Relaxed point defects in Cu2CdGeTe3Se (Cm)

Each is one defect in a periodic cell, named by the atoms that it adds and removes. Nearby atoms may have rearranged, and its site needn't be the most stable one. Unless it was free, the lattice is the bulk crystal's, which may come from another functional.

Os in place of one Cu atom (Cd6Cu11Ge6OsSe6Te18, charge +1), loosely relaxed in r2SCAN+rVV10:
48
Lattice="-4.2197 -8.5692 5.8391 4.2197 -8.5692 -5.8391 8.6083 -4.2846 5.8458" pbc="T T T"
Se 4.34 -8.51 -4.667
Ge 2.291 -8.606 -3.039
Te 6.37 -10.811 -1.388
Te 2.094 -10.624 -1.299
Te 2.12 -6.596 -1.319
Os 0.039 -15.08 -0.019
Cu 4.297 -14.869 0.031
Cu 4.248 -10.863 0.025
Cu 8.465 -10.613 0.042
Cu 4.251 -6.323 0.03
Te -0.026 -12.916 1.24
Te 8.743 -12.866 1.244
Te 4.463 -8.587 1.223
Te 0.195 -4.265 1.211
Se 4.206 -12.867 1.296
Se -0.076 -8.631 1.271
Se 8.392 -8.575 1.278
Se 4.201 -4.291 1.302
Ge 6.584 -17.119 2.813
Ge 2.256 -12.85 2.775
Cd 6.409 -12.817 2.795
Ge -1.979 -8.597 2.788
Cd 2.13 -8.575 2.802
Ge 6.521 -8.566 2.839
Ge 2.286 -4.266 2.81
Cd 2.265 -17.077 2.866
Cd 10.454 -8.647 2.919
Te 6.407 -15.099 4.447
Te -2.001 -10.607 4.445
Te 2.186 -6.303 4.446
Te 2.172 -14.833 4.489
Te 2.195 -10.835 4.455
Te 6.465 -10.588 4.487
Te -2.034 -6.502 4.464
Te 6.462 -6.538 4.5
Te 6.426 -19.164 4.555
Cu 8.515 -14.92 5.818
Cu 4.3 -6.53 5.846
Cu 8.658 -6.291 5.755
Cu 4.3 -15.121 5.864
Cu 8.579 -10.867 5.883
Cu 0.083 -10.847 5.872
Cu 4.314 -10.593 5.856
Te 0.289 -8.578 7.042
Te 4.528 -12.856 7.067
Se 4.247 -8.566 7.113
Cd 6.446 -8.47 8.614
Cd 2.194 -12.866 8.651

Os in place of one Cu atom (Cd6Cu11Ge6OsSe6Te18, charge +3), loosely relaxed in r2SCAN+rVV10:
48
Lattice="-4.2197 -8.5692 5.8391 4.2197 -8.5692 -5.8391 8.6083 -4.2846 5.8458" pbc="T T T"
Se 4.217 -8.623 -4.541
Ge 2.205 -8.555 -2.996
Te 6.484 -10.833 -1.337
Te 2.195 -10.578 -1.318
Te 2.147 -6.536 -1.339
Cu 4.335 -10.828 0.04
Cu 4.267 -6.305 0.032
Cu 4.214 -14.867 0.083
Cu 8.612 -10.636 0.055
Os 0.002 -15.087 0.165
Te 8.754 -12.888 1.245
Te 0.141 -12.775 1.23
Te 4.476 -8.561 1.238
Te 0.209 -4.285 1.237
Se 4.216 -12.848 1.312
Se -0.091 -8.556 1.327
Se 8.436 -8.573 1.268
Se 4.197 -4.287 1.301
Ge 6.63 -17.104 2.79
Ge 2.335 -12.842 2.837
Cd 6.419 -12.832 2.841
Cd 2.145 -8.573 2.82
Ge 6.553 -8.572 2.824
Ge 2.299 -4.276 2.835
Cd 2.265 -17.132 2.872
Cd 10.543 -8.585 2.856
Te 6.566 -19.207 4.518
Te 6.473 -15.123 4.477
Te 2.169 -14.866 4.473
Te 2.185 -10.83 4.48
Te -2.052 -10.585 4.469
Te 6.476 -10.583 4.484
Te -2.154 -6.48 4.542
Te 6.436 -6.548 4.494
Te 2.105 -6.306 4.477
Cu 4.31 -15.146 5.811
Cu 8.601 -14.79 5.797
Cu 4.322 -10.581 5.84
Cu 4.252 -6.554 5.819
Cu 8.609 -6.342 5.788
Cu 0.047 -10.856 5.856
Cu 8.596 -10.848 5.857
Te 4.522 -12.869 7.01
Te 0.303 -8.605 7.056
Se 4.287 -8.57 7.106
Cd 2.207 -12.939 8.591
Ge 6.562 -12.867 8.636
Cd 6.462 -8.46 8.623

Os in place of one Cu atom (Cd6Cu11Ge6OsSe6Te18, charge -1, atomic moments summing to 1.5 μB), loosely relaxed in r2SCAN+rVV10:
48
Lattice="-4.2197 -8.5692 5.8391 4.2197 -8.5692 -5.8391 8.6083 -4.2846 5.8458" pbc="T T T"
Se 4.317 -8.591 -4.605
Ge 2.302 -8.646 -3.025
Te 6.4 -10.809 -1.368
Te 2.124 -6.595 -1.35
Te 2.135 -10.642 -1.275
Cu 4.22 -14.832 -0.027
Cu 8.518 -10.626 0.039
Cu -0.007 -6.588 0.038
Cu 4.251 -6.317 0.014
Cu 4.291 -10.863 0.058
Te 0.026 -12.942 1.211
Te 4.471 -8.58 1.241
Te 0.195 -4.284 1.209
Se 4.204 -12.87 1.33
Te 8.726 -12.873 1.262
Se -0.039 -8.641 1.258
Se 8.425 -8.588 1.283
Se 4.168 -4.277 1.265
Ge 6.517 -17.129 2.792
Cd 6.397 -12.854 2.816
Ge 2.225 -12.78 2.821
Cd 2.132 -8.574 2.819
Ge 6.546 -8.575 2.843
Ge -1.94 -8.535 2.802
Ge 2.276 -4.25 2.807
Cd 2.217 -17.066 2.872
Cd 10.554 -8.632 2.869
Te 6.411 -19.226 4.437
Te -2.036 -10.595 4.418
Te -2.136 -6.445 4.445
Te 2.151 -6.284 4.436
Te 6.448 -15.119 4.474
Te 2.19 -14.823 4.5
Te 2.243 -10.768 4.542
Te 6.481 -10.597 4.498
Te 6.456 -6.537 4.488
Os 8.542 -19.439 5.834
Cu 0.061 -10.821 5.841
Cu 4.278 -6.515 5.821
Cu 8.641 -6.323 5.778
Cu 4.319 -15.128 5.863
Cu 8.573 -14.951 5.855
Cu 4.369 -10.57 5.917
Te 0.216 -8.527 7.007
Te 4.555 -12.865 7.071
Se 4.234 -8.521 7.131
Cd 2.175 -12.905 8.579
Cd 6.447 -8.464 8.605

Os in place of one Cu atom (Cd6Cu11Ge6OsSe6Te18, charge -3), loosely relaxed in r2SCAN+rVV10:
48
Lattice="-4.2197 -8.5692 5.8391 4.2197 -8.5692 -5.8391 8.6083 -4.2846 5.8458" pbc="T T T"
Se 4.314 -8.61 -4.579
Ge 2.315 -8.679 -2.983
Te 6.406 -10.799 -1.355
Te 2.158 -6.557 -1.387
Te 2.151 -10.69 -1.226
Cu 4.163 -14.752 -0.028
Cu 8.535 -10.611 0.048
Cu 0.038 -6.64 -0.009
Cu 4.278 -6.285 -0.012
Cu -0.014 -10.772 0.052
Cu 4.32 -10.825 0.107
Te 4.337 -17.036 1.11
Te -0.011 -13.074 1.169
Se 0.04 -8.694 1.208
Te 0.194 -4.324 1.176
Te 8.701 -12.838 1.327
Se 8.445 -8.563 1.261
Te 4.464 -8.533 1.265
Se 4.199 -4.247 1.25
Se 4.215 -12.828 1.381
Ge 6.441 -17.163 2.783
Ge 2.18 -12.729 2.835
Cd 2.134 -8.552 2.826
Cd 10.571 -8.591 2.821
Ge -1.862 -8.477 2.804
Ge 2.28 -4.233 2.786
Cd 2.209 -17.054 2.88
Cd 6.383 -12.865 2.887
Ge 6.562 -8.543 2.868
Te -2.065 -10.586 4.399
Te -2.185 -6.332 4.405
Te 2.11 -6.252 4.446
Te 6.447 -19.282 4.495
Te 6.466 -15.126 4.504
Te 2.233 -14.817 4.5
Te 6.485 -10.594 4.531
Te 6.422 -6.492 4.522
Te 2.264 -10.694 4.586
Os 8.564 -19.535 5.787
Cu 0.043 -10.792 5.814
Cu 8.631 -6.345 5.795
Cu 4.347 -15.06 5.906
Cu 4.228 -6.455 5.852
Cu 4.385 -10.533 5.955
Te 4.554 -12.812 7.138
Se 4.219 -8.472 7.145
Cd 6.454 -8.4 8.548
Cd 2.182 -12.906 8.583

Os in place of one Cu atom (Cd6Cu11Ge6OsSe6Te18, charge -2, atomic moments summing to 0.8 μB), loosely relaxed in r2SCAN+rVV10:
48
Lattice="-4.2197 -8.5692 5.8391 4.2197 -8.5692 -5.8391 8.6083 -4.2846 5.8458" pbc="T T T"
Se 4.327 -8.596 -4.558
Ge 2.296 -8.701 -2.979
Te 6.399 -10.806 -1.358
Te 2.127 -6.608 -1.341
Te 2.108 -10.702 -1.212
Cu 4.151 -14.773 -0.071
Cu -0.014 -6.575 0.02
Cu 4.268 -6.293 0.002
Cu 4.295 -10.845 0.082
Cu -0.049 -10.713 0.103
Cu 8.516 -10.626 0.053
Te -0.007 -13.016 1.214
Se -0.04 -8.632 1.246
Te 0.199 -4.284 1.209
Te 8.701 -12.86 1.31
Te 4.458 -8.556 1.251
Se 8.408 -8.58 1.281
Se 4.199 -4.256 1.266
Se 4.208 -12.856 1.354
Ge 6.433 -17.159 2.769
Ge 2.2 -12.769 2.815
Cd 2.112 -8.566 2.82
Ge -1.919 -8.513 2.841
Ge 2.287 -4.239 2.798
Cd 2.237 -17.066 2.89
Cd 6.381 -12.888 2.868
Cd 10.542 -8.667 2.855
Ge 6.534 -8.554 2.858
Te -2.076 -10.63 4.4
Te -2.205 -6.348 4.393
Te 2.116 -6.267 4.435
Te 6.439 -19.234 4.504
Te 6.448 -15.143 4.505
Te 2.216 -14.813 4.504
Te 6.466 -10.588 4.502
Te 6.429 -6.52 4.512
Te 2.234 -10.752 4.554
Os 8.559 -19.511 5.825
Cu 0.029 -10.805 5.823
Cu 4.236 -6.476 5.833
Cu 8.624 -6.309 5.803
Cu 4.327 -15.083 5.913
Cu 4.362 -10.553 5.935
Te 0.124 -8.472 6.93
Te 4.555 -12.827 7.123
Se 4.197 -8.491 7.125
Cd 6.419 -8.403 8.543
Cd 2.186 -12.879 8.622

Os in place of one Cu atom (Cd6Cu11Ge6OsSe6Te18, atomic moments summing to 2.3 μB), loosely relaxed in r2SCAN+rVV10:
48
Lattice="-4.2197 -8.5692 5.8391 4.2197 -8.5692 -5.8391 8.6083 -4.2846 5.8458" pbc="T T T"
Se 4.183 -8.616 -4.565
Ge 2.24 -8.601 -2.993
Te 6.419 -10.823 -1.365
Te 2.129 -6.55 -1.37
Te 2.154 -10.615 -1.319
Os -0.02 -15.106 0.049
Cu 4.247 -14.856 0.028
Cu 4.294 -10.849 0.044
Cu 8.535 -10.631 0.046
Cu 4.255 -6.318 0.012
Te 4.468 -8.575 1.232
Te 0.201 -4.281 1.208
Se 4.193 -12.86 1.325
Te 8.742 -12.88 1.257
Te 0.129 -12.834 1.268
Se -0.065 -8.594 1.266
Se 8.432 -8.584 1.277
Se 4.167 -4.287 1.268
Ge 6.555 -17.162 2.804
Cd 2.164 -17.115 2.826
Cd 6.399 -12.875 2.833
Cd 2.123 -8.574 2.801
Ge 6.549 -8.58 2.829
Cd 10.585 -8.572 2.84
Ge -1.979 -8.528 2.794
Ge 2.281 -4.267 2.814
Ge 2.278 -12.817 2.854
Te -2.067 -10.563 4.441
Te 2.146 -6.3 4.447
Te 6.441 -19.244 4.463
Te 6.463 -15.147 4.479
Te 2.187 -14.864 4.481
Te 2.204 -10.794 4.509
Te 6.474 -10.602 4.476
Te -2.097 -6.457 4.465
Te 6.441 -6.55 4.47
Cu 8.595 -14.886 5.834
Cu 0.04 -10.832 5.847
Cu 4.275 -6.532 5.821
Cu 8.603 -6.33 5.788
Cu 4.319 -15.129 5.851
Cu 8.598 -10.847 5.857
Cu 4.346 -10.581 5.867
Te 0.24 -8.562 7.044
Te 4.539 -12.861 7.05
Se 4.239 -8.55 7.112
Cd 2.171 -12.913 8.577
Cd 6.451 -8.487 8.595

Os in place of one Cu atom (Cd6Cu11Ge6OsSe6Te18, charge +2, atomic moments summing to 0.8 μB), loosely relaxed in r2SCAN+rVV10:
48
Lattice="-4.2197 -8.5692 5.8391 4.2197 -8.5692 -5.8391 8.6083 -4.2846 5.8458" pbc="T T T"
Se 4.26 -8.592 -4.587
Ge 2.236 -8.575 -3.016
Te 6.41 -10.834 -1.366
Te 2.146 -10.609 -1.337
Te 2.136 -6.566 -1.334
Cu 4.252 -14.883 0.04
Cu 4.274 -10.851 0.026
Cu 8.515 -10.639 0.046
Cu 4.258 -6.317 0.034
Os 0.007 -15.093 0.094
Te 8.75 -12.887 1.244
Te 0.063 -12.825 1.237
Te 4.463 -8.58 1.229
Te 0.201 -4.292 1.23
Se 4.2 -12.871 1.289
Se -0.076 -8.604 1.288
Se 8.402 -8.586 1.27
Se 4.202 -4.29 1.299
Ge 6.602 -17.123 2.801
Ge 2.298 -12.861 2.809
Cd 6.406 -12.831 2.812
Ge -2 -8.604 2.786
Cd 2.134 -8.585 2.811
Ge 6.53 -8.58 2.831
Ge 2.296 -4.283 2.82
Cd 2.266 -17.118 2.869
Cd 10.491 -8.618 2.877
Te 6.475 -19.188 4.543
Te 6.427 -15.116 4.456
Te 2.17 -14.863 4.483
Te 2.178 -10.845 4.466
Te -2.049 -10.605 4.459
Te 6.463 -10.596 4.486
Te 6.445 -6.555 4.492
Te -2.102 -6.522 4.498
Te 2.148 -6.314 4.458
Cu 8.558 -14.853 5.775
Cu 4.308 -10.595 5.848
Cu 4.277 -6.545 5.829
Cu 8.617 -6.329 5.791
Cu 4.302 -15.133 5.854
Cu 0.049 -10.853 5.858
Cu 8.587 -10.864 5.864
Te 4.527 -12.864 7.048
Te 0.294 -8.599 7.046
Se 4.258 -8.574 7.104
Cd 2.202 -12.908 8.626
Cd 6.446 -8.501 8.614
